Relaxed crystal structures

Cs2NaMoF6 (Fm-3m), relaxed in r2SCAN:
{"group": "Fm-3m", "cell": {"a": 8.834}, "sites": [["Cs", "8c", 0.25, 0.25, 0.25], ["Na", "4a", 0, 0, 0], ["Mo", "4b", 0.5, 0.5, 0.5], ["F", "24e", 0.2658, 0, 0]]}

CsKPd2F6 (Fm-3m), relaxed in r2SCAN:
{"group": "Fm-3m", "cell": {"a": 8.641}, "sites": [["Cs", "4a", 0, 0, 0], ["K", "4b", 0.5, 0.5, 0.5], ["Pd", "8c", 0.25, 0.25, 0.25], ["F", "24d", 0, 0.25, 0.25]]}

CsPdMoF6 (Imma), relaxed in r2SCAN:
{"group": "Imma", "cell": {"a": 7.787, "b": 7.592, "c": 10.877}, "sites": [["Cs", "4e", 0, 0.25, 0.3697], ["Pd", "4a", 0, 0, 0], ["Mo", "4d", 0.25, 0.25, 0.75], ["F", "4e", 0, 0.25, 0.0927], ["F", "4e", 0, 0.25, 0.6875], ["F", "16j", 0.2171, 0.0565, 0.8746]]}

CsRbPd2F6 (Fm-3m), relaxed in r2SCAN:
{"group": "Fm-3m", "cell": {"a": 8.671}, "sites": [["Cs", "4a", 0, 0, 0], ["Rb", "4b", 0.5, 0.5, 0.5], ["Pd", "8c", 0.25, 0.25, 0.25], ["F", "24d", 0, 0.25, 0.25]]}
